Relaxed surfaces of BaRuIrAs2 (I-4m2)

Miller indices refer to the conventional cell with roughly a = 4.1 Å, c = 12.4 Å. A slab's termination, or an adsorbate's site, needn't be the most stable one. Unless it was free, the lattice is the bulk crystal's, which may come from another functional.

A (001) slab (8 As, 4 Ba, 4 Ir and 4 Ru atoms), relaxed in RPBE:
20
Lattice="5.9075 0 0 0 5.9075 0 0 0 28.6339" pbc="T T F"
Ba 0 0 8.353
As 2.954 0 9.771
As 0 2.954 9.771
Ru 1.478 1.478 11.121
Ir 4.434 1.474 11.113
Ir 1.474 4.434 11.113
Ru 4.429 4.429 11.121
As 0 0 12.426
As 2.954 2.954 12.413
Ba 2.954 0 14.317
Ba 0 2.954 14.317
As 0 0 16.221
As 2.954 2.954 16.208
Ir 1.48 1.48 17.521
Ru 4.432 1.475 17.513
Ru 1.475 4.432 17.513
Ir 4.428 4.428 17.521
As 2.954 0 18.863
As 0 2.954 18.863
Ba 2.954 2.954 20.28

A (001) slab with CO added as an adsorbate (16 As, 8 Ba, 1 C, 8 Ir, 1 O and 8 Ru atoms), relaxed in RPBE with the first 22 atoms held:
42
Lattice="5.9075 5.9075 0 -5.9075 5.9075 0 0 0 28.6339" pbc="T T F"
Ba 0 0 7.103
Ba 0 5.908 7.103
As 0 2.954 8.521
As -2.954 5.908 8.521
As 2.954 5.908 8.521
As 0 8.861 8.521
Ir -1.474 1.474 9.863
Ru 1.478 1.478 9.871
Ir -4.434 4.434 9.863
Ru -1.478 4.429 9.871
Ir 1.474 4.434 9.863
Ru 4.429 4.429 9.871
Ir -1.474 7.381 9.863
Ru 1.478 7.386 9.871
As 0 0 11.176
As -2.954 2.954 11.163
As 2.954 2.954 11.163
As 0 5.908 11.176
Ba 0 2.954 13.067
Ba -2.954 5.908 13.067
Ba 2.954 5.908 13.067
Ba 0 8.861 13.067
As -2.952 2.963 14.961
As -5.895 5.906 14.969
As -0.018 5.903 14.968
As -2.958 8.841 14.96
Ru -1.474 1.477 16.263
Ru -4.429 4.432 16.276
Ir -1.484 4.43 16.289
Ru 1.47 4.424 16.254
Ir -4.431 7.378 16.286
Ru -1.481 7.376 16.279
Ir 1.472 7.386 16.255
Ir -1.476 10.33 16.253
As 0 2.952 17.617
As -2.958 5.91 17.64
As 2.95 5.899 17.565
As -0.002 8.859 17.608
Ba 2.952 3.057 19.112
Ba 2.95 8.785 19.065
C 3.038 5.524 20.835
O 3.069 6.573 21.365

A (001) slab with CO added as an adsorbate (16 As, 8 Ba, 1 C, 8 Ir, 1 O and 8 Ru atoms), relaxed in RPBE with the first 22 atoms held:
42
Lattice="5.9075 5.9075 0 -5.9075 5.9075 0 0 0 28.6339" pbc="T T F"
Ba 0 0 7.103
Ba 0 5.908 7.103
As 0 2.954 8.521
As -2.954 5.908 8.521
As 2.954 5.908 8.521
As 0 8.861 8.521
Ir -1.474 1.474 9.863
Ru 1.478 1.478 9.871
Ir -4.434 4.434 9.863
Ru -1.478 4.429 9.871
Ir 1.474 4.434 9.863
Ru 4.429 4.429 9.871
Ir -1.474 7.381 9.863
Ru 1.478 7.386 9.871
As 0 0 11.176
As -2.954 2.954 11.163
As 2.954 2.954 11.163
As 0 5.908 11.176
Ba 0 2.954 13.067
Ba -2.954 5.908 13.067
Ba 2.954 5.908 13.067
Ba 0 8.861 13.067
As 0 0 14.975
As 2.954 2.954 14.959
As 0.001 5.908 14.972
As 2.952 8.86 14.963
Ir 1.479 1.479 16.271
Ir -1.479 4.428 16.272
Ru 1.475 4.431 16.267
Ir 4.429 4.429 16.267
Ru -1.476 7.383 16.267
Ir 1.478 7.385 16.277
Ru 4.43 7.383 16.27
Ru 1.475 10.338 16.27
As 0.002 2.954 17.611
As -2.953 5.91 17.611
As 2.954 5.901 17.614
As -0.007 8.861 17.614
Ba -2.952 2.955 19.038
Ba 2.941 2.941 19.126
C 2.568 2.568 22.131
O 2.388 2.388 23.263

A (001) slab with CO added as an adsorbate (16 As, 8 Ba, 1 C, 8 Ir, 1 O and 8 Ru atoms), relaxed in RPBE with the first 22 atoms held:
42
Lattice="5.9075 5.9075 0 -5.9075 5.9075 0 0 0 28.6339" pbc="T T F"
Ba 0 0 7.103
Ba 0 5.908 7.103
As 0 2.954 8.521
As -2.954 5.908 8.521
As 2.954 5.908 8.521
As 0 8.861 8.521
Ir -1.474 1.474 9.863
Ru 1.478 1.478 9.871
Ir -4.434 4.434 9.863
Ru -1.478 4.429 9.871
Ir 1.474 4.434 9.863
Ru 4.429 4.429 9.871
Ir -1.474 7.381 9.863
Ru 1.478 7.386 9.871
As 0 0 11.176
As -2.954 2.954 11.163
As 2.954 2.954 11.163
As 0 5.908 11.176
Ba 0 2.954 13.067
Ba -2.954 5.908 13.067
Ba 2.954 5.908 13.067
Ba 0 8.861 13.067
As 0.003 0.003 14.973
As 2.96 2.96 14.962
As 0.009 5.916 14.968
As 2.95 8.858 14.959
Ru -1.476 1.478 16.267
Ir 1.481 1.481 16.27
Ru -4.43 4.432 16.267
Ir -1.475 4.432 16.257
Ru 1.48 4.435 16.27
Ir 4.435 4.435 16.267
Ru -1.473 7.388 16.27
Ir 1.48 7.387 16.285
As 0.001 2.959 17.603
As -2.948 5.909 17.603
As 2.96 5.904 17.618
As -0.004 8.867 17.618
Ba -2.939 2.969 19.036
Ba 2.924 2.924 19.117
C 1.509 1.509 21.392
O 0.875 0.875 22.132
